Relaxed structures from a DFT study of an O vacancy near the interface of amorphous HfO2 on amorphous InGaZnO4

They can include metastable forms and reference structures, such as a clean host or a free molecule. Learned potentials proposed many of the starting structures, and made any amorphous part.

A reaction's end (Ga20HHf40In20O159Zn20, charge +1), relaxed in r2SCAN:
260
Lattice="11 0 0 0 11 0 0 0 26.3517" pbc="T T T"
O 7.887 1.056 0.052
O 6.061 8.404 0.107
In 1.73 9.324 0.241
O 4.366 5.721 0.449
O 5.191 0.089 0.464
Ga 0.874 4.347 0.725
O 3.442 8.277 0.68
In 9.543 2.17 0.904
O 10.384 5.606 0.895
Zn 5.243 2.031 1
O 0.219 7.975 1.121
O 7.632 9.792 1.536
Zn 6.986 7.505 1.598
O 7.186 5.434 1.694
In 4.849 9.576 1.829
O 0.749 10.307 1.847
In 1.891 1.05 1.919
In 9.702 9.578 1.862
O 0.752 2.845 1.984
O 1.845 5.368 1.999
Zn 7.276 0.609 2.072
O 3.667 2.159 2.197
Ga 8.997 5.523 2.246
In 3.642 6.608 2.234
O 6.641 2.433 2.342
O 8.799 7.472 2.293
Ga 0.654 6.777 2.472
O 9.27 0.86 2.642
O 9.233 3.671 2.649
O 5.37 7.759 2.787
O 3.208 10.449 2.837
Zn 2.957 3.778 2.902
Zn 6.2 4.215 2.906
O 1.987 7.832 3.134
O 5.853 10.872 3.398
O 4.514 4.882 3.464
O 10.463 5.943 3.646
Ga 1.616 9.62 3.58
Zn 4.236 0.944 3.716
Zn 8.153 2.459 3.847
In 0.115 3.86 3.793
O 10.349 9.306 3.924
O 1.238 0.626 4.095
O 7.672 6.01 4.506
In 9.137 7.621 4.513
In 10.204 0.395 4.591
O 2.004 4.005 4.594
In 5.802 7.212 4.76
Ga 6.848 10.396 4.841
O 3.685 6.824 4.941
O 6.77 3.291 5.009
O 7.312 8.672 4.987
O 8.177 0.701 5.217
O 10.216 2.644 5.196
O 3.749 1.744 5.392
O 2.069 9.431 5.442
In 3.671 4.809 5.547
Ga 7.277 4.83 5.861
In 2.037 0.63 6.087
Zn 5.44 2.173 6.06
Ga 3.012 8.009 6.125
O 5.984 0.101 6.327
O 5.657 5.62 6.317
O 9.946 7.524 6.462
O 10.976 10.75 6.484
O 4.774 8.477 6.7
Zn 0.411 8.805 6.753
Ga 10.661 3.055 6.941
Ga 7.752 0.986 7.076
O 8.359 4.914 7.35
O 0.095 4.767 7.445
O 1.845 7.423 7.407
Ga 4.887 10.148 7.464
O 1.025 1.926 7.605
O 3.304 4.483 7.574
Ga 9.788 6.103 7.567
O 6.483 2.263 7.685
Zn 5.577 6.977 7.725
O 3.15 10.723 7.705
O 9.215 2.168 7.754
O 8.465 10.591 8.046
Zn 1.773 5.598 8.064
In 10.412 0.379 8.417
O 7.199 7.294 8.716
O 0.608 9.515 8.816
In 7.817 3.484 8.872
O 5.744 10.405 9.048
Zn 2.075 2.233 9.152
Ga 4.226 4.528 9.244
O 4.49 6.467 9.234
Ga 2.38 9.994 9.249
O 10.211 6.682 9.33
In 7.568 9.227 9.281
Zn 5.54 1.382 9.444
O 3.973 2.658 9.543
O 6.072 4.514 9.975
O 3.637 8.904 10.018
O 2.448 5.367 10.139
Ga 10.901 8.325 10.051
O 2.171 0.446 10.298
O 7.207 1.975 10.251
O 10.161 0.885 10.377
In 6.283 6.631 10.545
Ga 3.152 7.139 10.529
O 8.854 4.034 10.598
O 9.285 9.018 10.597
Ga 9.464 5.723 10.729
O 1.438 2.727 10.961
O 1.381 7.878 11.077
O 6.49 8.781 11.121
Ga 4.918 9.838 11.102
O 5.104 0.65 11.326
In 8.429 0.824 11.403
Zn 0.656 0.718 11.598
In 3.44 1.794 11.561
Zn 6.81 3.455 11.597
H 10.726 4.204 11.558
Ga 1.869 4.351 11.647
O 0.006 5.13 11.72
O 8.119 6.481 11.704
O 4.526 6.756 11.885
O 3.612 3.861 12.184
In 8.588 8.505 12.531
O 0.256 9.974 12.582
O 4.217 9.434 12.8
O 7.652 2.133 12.949
Ga 4.49 5.248 12.904
Ga 1.034 8.338 12.944
O 8.125 10.564 13.018
O 6.219 4.584 13.134
O 2.54 0.994 13.278
O 10.616 1.633 13.268
O 10.406 7.378 13.274
In 9.325 3.334 13.447
O 2.028 6.676 13.44
O 1.265 3.953 13.546
Zn 5.542 8.348 13.523
Zn 7.654 5.916 13.694
O 7.253 7.769 13.92
Zn 10.215 10.745 13.948
Hf 0.325 5.698 14.107
Zn 3.215 10.33 14.135
Hf 1.38 2.127 14.427
Hf 7.344 0.877 14.641
O 4.276 5.509 14.743
O 1.827 8.832 14.724
O 5.617 2.252 15.131
Hf 3 7.151 15.275
Hf 5.707 4.227 15.397
O 4.717 8.201 15.353
O 8.909 10.857 15.439
O 0.647 0.318 15.507
O 7.472 5.089 15.509
O 8.467 2.377 15.589
O 6.015 10.793 15.717
O 2.823 2.581 15.837
O 1.637 5.672 15.823
O 10.169 5.88 15.779
O 0.075 2.815 15.936
O 3.286 10.719 16.042
Hf 9.186 4.23 16.355
Hf 4.464 1.248 16.544
Hf 10.002 1.133 16.562
Hf 1.302 9.742 16.71
Hf 5.836 9.022 16.814
O 7.489 7.988 16.974
O 2.379 7.856 17.135
O 10.762 8.222 17.1
O 5.492 4.366 17.345
Hf 1.753 3.354 17.477
Hf 0.599 6.415 17.459
O 10.884 4.365 17.687
O 10.489 10.602 17.808
O 5.832 1.49 18.023
O 8.281 4.671 18.017
O 5.057 7.424 17.956
O 9.332 2.035 18.25
Hf 9.027 8.748 18.156
O 3.467 2.321 18.253
Hf 6.704 6.157 18.251
O 2.24 10.283 18.346
O 2.103 5.175 18.549
O 5.079 9.947 18.518
O 7.941 10.407 18.52
O 1.019 1.988 18.653
Hf 3.516 8.522 19.041
Hf 5.211 3.233 19.157
O 10.574 6.144 19.334
O 8.112 7.215 19.264
Hf 9.855 3.792 19.373
Hf 9.674 0.422 19.629
Hf 6.299 0.265 19.745
Hf 2.549 0.85 19.697
O 1.639 7.792 19.684
O 5.814 5.321 19.77
O 9.978 9.017 19.958
O 6.83 2.517 20.157
O 4.546 1.282 20.359
Hf 1.385 5.795 20.389
O 0.513 0.19 20.611
O 8.633 4.775 20.575
O 2.98 9.945 20.62
O 9.711 2.195 20.744
O 0.434 4.048 20.74
O 4.237 7.613 20.677
O 4.162 3.831 20.8
O 8.109 0.176 20.895
Hf 9.254 6.686 20.966
Hf 0.775 9.149 21.066
O 2.263 2.007 21.386
O 5.98 9.94 21.435
Hf 4.656 5.732 21.636
Hf 7.49 3.553 21.756
O 0.159 7.043 21.757
Hf 0.379 2.225 21.896
O 7.904 7.843 21.876
O 2.536 5.944 22.003
Hf 4.114 2.34 22.335
O 6.507 5.217 22.317
Hf 4.175 9.233 22.273
Hf 7.892 9.796 22.392
O 2.079 8.7 22.607
O 10.082 9.564 22.559
O 4.026 0.231 22.841
O 6.144 2.417 22.877
O 8.959 5.675 22.885
O 5.086 7.397 23.102
O 8.698 2.915 23.244
O 4.142 4.296 23.224
O 0.616 0.813 23.454
O 0.398 3.397 23.527
Hf 1.521 6.981 23.481
Hf 7.244 6.744 23.59
O 8.519 0.135 23.994
O 7.255 8.784 24.115
O 3.254 2.122 24.297
Hf 9.691 4.421 24.355
Hf 10.391 10.422 24.382
O 3.955 9.273 24.516
O 6.12 0.311 24.564
Hf 7.309 1.995 24.585
O 0.085 6.026 24.61
O 2.945 6.347 24.71
Hf 4.122 0.248 24.877
O 5.881 5.845 24.901
O 0.609 8.629 24.885
Hf 1.202 2.064 25.016
Hf 4.003 4.356 25.198
O 8.471 6.359 25.287
Hf 4.571 7.425 25.343
O 8.238 3.608 25.61
O 5.568 3.064 25.726
Hf 7.263 10.031 25.798
O 10.788 0.808 25.916
O 10.742 3.349 25.929
Hf 10.146 7.279 25.884
O 9.297 9.261 25.903
O 2.259 3.691 26.016
O 2.379 0.395 26.115
Zn 6.863 4.839 26.248

A reaction's end (Ga20HHf40In20O159Zn20, charge +1), relaxed in r2SCAN:
260
Lattice="11 0 0 0 11 0 0 0 26.3517" pbc="T T T"
O 7.87 1.054 0.044
O 6.075 8.41 0.115
In 1.74 9.327 0.268
O 5.191 0.096 0.461
O 4.409 5.718 0.469
Ga 0.891 4.364 0.739
O 3.463 8.288 0.693
In 9.507 2.207 0.899
O 10.387 5.614 0.93
Zn 5.258 2.035 1.005
O 0.239 7.988 1.139
O 7.634 9.809 1.547
Zn 7.014 7.556 1.628
O 7.209 5.476 1.712
In 4.857 9.606 1.846
In 1.904 1.081 1.938
In 9.719 9.626 1.872
O 0.771 10.331 1.864
O 0.798 2.891 2.017
O 1.868 5.412 1.991
Zn 7.289 0.63 2.083
O 3.693 2.187 2.206
In 3.661 6.637 2.234
O 6.668 2.471 2.33
Ga 9.009 5.553 2.3
O 8.833 7.514 2.3
Ga 0.679 6.806 2.5
O 9.287 0.877 2.623
O 9.247 3.695 2.679
O 5.383 7.795 2.795
Zn 2.975 3.809 2.903
Zn 6.188 4.247 2.874
O 3.224 10.485 2.854
O 2.008 7.869 3.161
O 5.864 10.916 3.409
O 4.527 4.936 3.475
Ga 1.632 9.66 3.603
Zn 4.243 0.982 3.742
O 10.483 5.976 3.67
In 0.138 3.893 3.821
Zn 8.155 2.5 3.865
O 10.374 9.363 3.938
O 1.263 0.678 4.102
O 7.689 6.06 4.463
In 9.157 7.679 4.519
In 10.229 0.454 4.602
O 2.039 4.045 4.593
In 5.816 7.257 4.762
Ga 6.866 10.445 4.849
O 6.777 3.317 5.038
O 3.705 6.892 4.989
O 7.322 8.718 4.995
O 8.198 0.748 5.207
O 10.24 2.673 5.21
O 3.77 1.792 5.417
O 2.107 9.51 5.465
In 3.678 4.869 5.561
Ga 7.304 4.885 5.824
In 2.047 0.7 6.109
Zn 5.459 2.221 6.101
Ga 3.046 8.093 6.167
O 6.028 0.167 6.342
O 5.686 5.669 6.31
O 9.968 7.618 6.452
O 0.006 10.835 6.507
O 4.802 8.566 6.736
Zn 0.43 8.897 6.753
Ga 10.643 3.148 6.958
Ga 7.788 1.038 7.079
O 0.188 4.87 7.255
O 8.437 4.95 7.255
Ga 9.853 6.151 7.514
O 1.867 7.55 7.454
Ga 4.947 10.231 7.511
O 3.322 4.563 7.595
O 1.01 2.005 7.657
O 9.213 2.21 7.736
Zn 5.616 7.04 7.71
O 3.224 10.868 7.744
O 6.498 2.288 7.755
Zn 1.779 5.706 8.089
O 8.531 10.66 8.059
In 10.431 0.506 8.465
O 7.28 7.299 8.635
In 7.804 3.616 8.863
O 0.675 9.713 8.863
Zn 2.137 2.391 9.124
O 5.869 10.473 9.061
Ga 4.283 4.625 9.237
O 10.448 6.781 9.213
In 7.662 9.21 9.205
O 4.556 6.566 9.252
Ga 2.454 10.141 9.274
Zn 5.644 1.536 9.492
O 3.984 2.766 9.603
O 9.565 4.142 9.814
O 6.14 4.589 9.87
Ga 0.006 8.405 9.992
O 3.692 9.008 10.003
O 2.487 5.484 10.108
O 2.18 0.592 10.347
O 7.333 2.2 10.405
O 10.05 1.016 10.506
In 6.404 6.625 10.511
Ga 3.232 7.227 10.524
O 9.365 9.033 10.527
Ga 9.758 5.758 10.615
O 1.315 2.938 10.867
O 1.466 7.959 11.05
O 6.571 8.793 11.062
Ga 5.016 9.884 11.059
O 5.127 0.709 11.232
In 8.13 0.627 11.461
In 10.273 2.975 11.486
O 8.28 6.369 11.484
Zn 0.698 0.438 11.591
In 3.485 1.879 11.609
Ga 1.834 4.541 11.624
O 0.05 5.236 11.85
O 4.63 6.768 11.907
Zn 7.09 3.361 12.074
O 3.56 3.95 12.154
H 8.799 3.641 12.376
In 8.632 8.32 12.433
O 0.311 9.917 12.613
O 4.311 9.509 12.765
Ga 4.536 5.249 12.927
Ga 1.084 8.303 12.929
O 8.297 10.32 12.986
O 10.73 1.571 13.106
O 7.19 1.692 13.056
O 2.619 1.069 13.32
O 10.43 7.451 13.333
O 6.239 4.579 13.351
O 2.083 6.658 13.358
Zn 5.499 8.231 13.44
O 1.231 3.913 13.587
O 7.219 7.63 13.78
Zn 10.094 10.729 13.855
Hf 0.258 5.675 13.957
Zn 7.719 5.879 14.128
Zn 3.251 10.339 14.097
Hf 1.273 2.095 14.412
O 9.472 5.13 14.699
O 1.851 8.816 14.698
Hf 7.18 0.889 14.815
O 4.098 5.418 14.759
Hf 2.921 7.117 15.234
O 5.473 2.219 15.258
O 4.686 8.105 15.291
O 8.809 10.816 15.433
O 0.53 0.244 15.474
Hf 5.51 4.191 15.52
O 8.271 2.319 15.776
O 1.25 5.937 15.793
O 5.831 10.726 15.79
O 2.703 2.547 15.903
O 10.963 2.712 15.978
O 7.172 5.179 15.965
O 3.15 10.679 16.023
Hf 9.084 4.051 16.348
Hf 9.9 1.03 16.555
Hf 4.326 1.192 16.619
Hf 1.304 9.741 16.666
Hf 5.778 8.918 16.789
O 7.503 8.024 16.927
O 2.434 7.865 17.148
O 10.708 8.12 17.117
O 5.161 4.222 17.428
Hf 1.634 3.302 17.505
O 10.815 4.531 17.503
Hf 0.785 6.537 17.736
O 10.446 10.554 17.849
O 5.066 7.333 17.949
O 5.73 1.42 18.066
O 8.294 4.569 18.097
O 9.313 2.045 18.247
Hf 6.724 6.022 18.189
Hf 8.997 8.716 18.171
O 3.32 2.188 18.31
O 2.176 10.282 18.345
O 5.053 9.868 18.524
O 2.104 5.051 18.601
O 7.948 10.41 18.583
O 0.864 2.083 18.801
Hf 3.534 8.475 19.047
Hf 5.099 3.155 19.208
O 8.098 7.12 19.203
Hf 9.896 3.839 19.354
O 10.614 6 19.425
Hf 9.614 0.501 19.618
O 1.614 7.637 19.586
Hf 2.471 0.802 19.748
Hf 6.263 0.231 19.768
O 5.839 5.187 19.756
O 9.973 8.738 19.996
O 6.765 2.422 20.157
O 4.474 1.24 20.399
Hf 1.438 5.678 20.523
O 0.423 0.125 20.615
O 8.672 4.75 20.621
O 2.932 9.871 20.61
O 4.222 7.546 20.672
O 9.634 2.24 20.765
O 4.044 3.823 20.826
O 0.447 4.002 20.839
O 8.102 0.161 20.93
Hf 9.267 6.694 20.962
Hf 0.717 9.086 21.088
O 2.203 1.938 21.447
O 5.955 9.912 21.445
Hf 4.692 5.684 21.65
Hf 7.503 3.476 21.705
O 0.209 6.977 21.788
Hf 0.318 2.194 21.932
O 7.87 7.828 21.852
O 2.581 5.937 22.099
O 6.544 5.168 22.314
Hf 4.15 9.196 22.286
Hf 4.078 2.308 22.359
Hf 7.87 9.771 22.404
O 2.058 8.682 22.612
O 10.098 9.51 22.563
O 4.003 0.188 22.849
O 6.123 2.383 22.857
O 9.002 5.728 22.916
O 5.093 7.374 23.098
O 8.664 2.927 23.27
O 4.172 4.27 23.252
O 0.597 0.79 23.478
Hf 1.526 6.983 23.547
O 0.373 3.371 23.555
Hf 7.26 6.723 23.578
O 8.522 0.095 23.997
O 7.266 8.752 24.128
O 3.236 2.085 24.299
Hf 9.687 4.421 24.371
Hf 10.385 10.402 24.399
O 3.948 9.245 24.518
O 6.117 0.288 24.553
Hf 7.255 2.015 24.601
O 0.095 6.01 24.662
O 2.96 6.343 24.76
Hf 4.116 0.226 24.884
O 5.894 5.832 24.897
O 0.617 8.613 24.912
Hf 1.194 2.05 25.04
Hf 4.026 4.359 25.223
O 8.47 6.33 25.317
Hf 4.598 7.421 25.356
O 5.569 3.024 25.699
O 8.247 3.596 25.651
Hf 7.272 10.032 25.802
O 10.773 0.801 25.928
Hf 10.145 7.267 25.928
O 9.301 9.251 25.926
O 10.752 3.356 25.956
O 2.273 3.685 26.023
O 2.379 0.389 26.129
Zn 6.951 4.928 26.25

A reaction's end (Ga20HHf40In20O159Zn20, charge +1), relaxed in r2SCAN:
260
Lattice="11 0 0 0 11 0 0 0 26.3517" pbc="T T T"
O 7.902 1.066 0.04
O 6.083 8.401 0.106
In 1.75 9.315 0.255
O 5.213 0.077 0.452
O 4.402 5.708 0.451
Ga 0.873 4.343 0.717
O 3.468 8.271 0.678
In 9.56 2.154 0.914
O 10.38 5.592 0.884
Zn 5.269 2.02 1
O 0.235 7.962 1.126
O 7.643 9.797 1.53
Zn 7 7.497 1.599
O 7.199 5.424 1.705
In 4.872 9.574 1.833
O 0.762 10.3 1.846
In 1.902 1.047 1.919
In 9.712 9.571 1.869
O 0.757 2.839 1.973
O 1.859 5.37 1.978
Zn 7.298 0.604 2.093
O 3.682 2.155 2.183
Ga 9.011 5.512 2.247
In 3.665 6.601 2.235
O 8.81 7.465 2.292
O 6.656 2.419 2.352
Ga 0.677 6.773 2.481
O 9.292 0.834 2.638
O 9.241 3.657 2.649
O 5.391 7.753 2.785
O 3.222 10.453 2.822
Zn 2.97 3.776 2.881
Zn 6.226 4.199 2.931
O 2.01 7.832 3.13
O 5.862 10.862 3.405
O 4.529 4.871 3.454
O 10.477 5.932 3.638
Ga 1.635 9.621 3.574
Zn 4.252 0.947 3.712
In 0.123 3.845 3.793
Zn 8.178 2.458 3.884
O 10.365 9.288 3.923
O 1.244 0.627 4.088
O 7.698 5.99 4.533
In 9.152 7.607 4.523
In 10.211 0.374 4.593
O 2.015 4.005 4.568
In 5.829 7.197 4.758
O 3.712 6.822 4.919
Ga 6.849 10.389 4.857
O 6.774 3.29 5.02
O 7.325 8.666 4.98
O 8.179 0.697 5.217
O 10.197 2.631 5.181
O 3.761 1.745 5.386
O 2.108 9.444 5.423
In 3.682 4.803 5.53
Ga 7.286 4.816 5.9
In 2.054 0.615 6.079
Zn 5.44 2.174 6.085
Ga 3.033 8.01 6.099
O 5.983 0.095 6.342
O 5.663 5.617 6.315
O 9.94 7.509 6.475
O 10.987 10.717 6.471
O 4.784 8.476 6.701
Zn 0.422 8.778 6.76
Ga 10.647 3.04 6.931
Ga 7.748 0.988 7.084
O 0.096 4.756 7.386
O 8.353 4.888 7.402
O 1.855 7.415 7.36
O 3.31 4.473 7.544
Ga 4.89 10.138 7.486
O 1.019 1.908 7.57
Ga 9.784 6.083 7.58
O 6.49 2.268 7.707
Zn 5.575 6.974 7.72
O 3.155 10.722 7.717
O 9.213 2.152 7.756
Zn 1.763 5.593 8.036
O 8.459 10.566 8.018
In 10.408 0.346 8.396
O 7.202 7.281 8.695
O 0.612 9.492 8.803
In 7.857 3.462 8.957
Zn 2.077 2.213 9.106
O 5.759 10.404 9.068
Ga 4.209 4.529 9.227
O 4.521 6.438 9.243
O 10.275 6.625 9.326
In 7.586 9.201 9.269
Ga 2.376 9.98 9.265
Zn 5.51 1.384 9.422
O 3.954 2.671 9.538
O 6.083 4.461 10.014
O 2.397 5.399 10.037
Ga 10.909 8.285 10.037
O 3.669 8.902 9.999
O 2.159 0.455 10.278
O 10.095 0.843 10.343
O 7.176 1.948 10.272
In 6.321 6.579 10.534
Ga 3.157 7.139 10.512
O 9.076 3.9 10.62
O 9.299 8.988 10.589
Ga 9.669 5.602 10.78
O 1.363 2.712 10.893
O 1.42 7.963 11.067
O 6.507 8.759 11.118
Ga 4.939 9.852 11.097
O 5.047 0.688 11.315
In 8.381 0.747 11.395
Zn 0.609 0.786 11.536
Ga 1.638 4.389 11.509
In 3.369 1.843 11.557
O 8.194 6.387 11.595
Zn 6.554 3.262 11.657
O 0.138 5.434 11.874
O 4.527 6.753 11.873
O 3.396 3.94 12.126
In 8.54 8.42 12.495
O 0.358 10.101 12.581
O 4.274 9.449 12.81
O 7.635 2.089 12.94
Ga 4.338 5.252 12.894
Ga 1.06 8.451 12.921
In 9.408 3.444 12.981
O 8.133 10.492 13.01
O 6.041 4.486 13.113
O 10.589 1.668 13.216
O 2.584 1.078 13.333
O 2.078 6.777 13.43
O 10.407 7.58 13.359
Zn 7.662 5.676 13.497
Zn 5.537 8.238 13.482
O 1.151 3.976 13.644
O 7.228 7.541 13.83
Zn 10.15 10.751 13.87
Hf 0.366 5.819 13.979
Zn 3.255 10.385 14.103
Hf 1.307 2.147 14.425
Hf 7.323 0.908 14.64
O 4.194 5.523 14.746
O 1.853 8.897 14.734
O 5.556 2.261 15.12
Hf 2.999 7.211 15.271
O 4.753 8.212 15.348
Hf 5.647 4.234 15.374
O 7.441 5.007 15.433
H 9.256 6.691 15.427
O 8.885 10.834 15.402
O 0.598 0.336 15.513
O 9.906 5.985 15.567
O 8.367 2.324 15.686
O 5.992 10.819 15.736
O 1.486 5.883 15.835
O 2.756 2.613 15.863
O 10.993 2.797 15.968
O 3.258 10.746 16.035
Hf 9.133 4.154 16.295
Hf 9.937 1.109 16.545
Hf 4.426 1.273 16.545
Hf 1.328 9.803 16.68
Hf 5.866 9.038 16.799
O 7.559 8.053 16.914
O 10.787 8.234 17.117
O 2.467 7.933 17.16
O 5.465 4.365 17.342
Hf 1.698 3.38 17.48
O 10.884 4.528 17.559
Hf 0.785 6.561 17.664
O 10.455 10.625 17.852
O 5.79 1.496 18.03
O 8.282 4.677 17.953
O 5.111 7.438 17.961
O 9.339 2.114 18.234
Hf 9.044 8.782 18.169
O 3.42 2.317 18.262
Hf 6.693 6.137 18.265
O 2.224 10.342 18.345
O 5.092 9.949 18.522
O 2.148 5.145 18.598
O 7.954 10.448 18.555
O 0.963 2.092 18.736
Hf 3.543 8.553 19.041
Hf 5.173 3.235 19.152
O 8.109 7.214 19.227
Hf 9.903 3.896 19.326
O 10.608 6.082 19.383
Hf 9.633 0.549 19.614
O 1.622 7.717 19.586
Hf 2.52 0.882 19.708
Hf 6.286 0.285 19.756
O 5.809 5.303 19.775
O 9.991 8.825 19.991
O 6.801 2.505 20.143
O 4.515 1.285 20.366
O 8.624 4.813 20.523
Hf 1.435 5.757 20.481
O 0.441 0.192 20.604
O 2.948 9.937 20.609
O 9.659 2.297 20.741
O 4.224 7.609 20.669
O 4.125 3.839 20.803
O 0.45 4.055 20.777
O 8.119 0.204 20.917
Hf 9.278 6.731 20.947
Hf 0.745 9.148 21.072
O 2.237 1.995 21.423
O 5.979 9.948 21.431
Hf 7.551 3.528 21.716
Hf 4.688 5.723 21.653
O 0.208 7.024 21.773
Hf 0.347 2.24 21.91
O 7.898 7.852 21.864
O 2.581 5.957 22.066
Hf 4.12 2.341 22.338
O 6.543 5.192 22.306
Hf 4.166 9.229 22.272
Hf 7.883 9.8 22.393
O 2.076 8.711 22.598
O 10.11 9.546 22.551
O 4.028 0.223 22.837
O 6.167 2.418 22.849
O 8.992 5.682 22.859
O 5.102 7.39 23.087
O 8.729 2.906 23.242
O 4.173 4.29 23.232
O 0.603 0.817 23.452
O 0.416 3.404 23.533
Hf 1.535 7.005 23.522
Hf 7.267 6.734 23.574
O 8.534 0.122 23.989
O 7.263 8.779 24.112
O 3.266 2.115 24.296
Hf 9.693 4.434 24.357
Hf 10.399 10.416 24.386
O 3.97 9.262 24.502
O 6.133 0.315 24.551
Hf 7.314 2.009 24.576
O 0.102 6.025 24.623
O 2.962 6.351 24.735
Hf 4.133 0.242 24.874
O 5.902 5.849 24.891
O 0.629 8.623 24.893
Hf 1.209 2.057 25.014
Hf 4.01 4.355 25.206
O 8.492 6.351 25.265
Hf 4.6 7.423 25.341
O 8.226 3.629 25.586
O 5.574 3.058 25.722
Hf 7.274 10.038 25.797
O 10.806 0.791 25.917
O 10.737 3.334 25.923
Hf 10.154 7.274 25.893
O 9.309 9.254 25.902
O 2.26 3.689 26.008
O 2.394 0.383 26.11
Zn 6.855 4.841 26.259
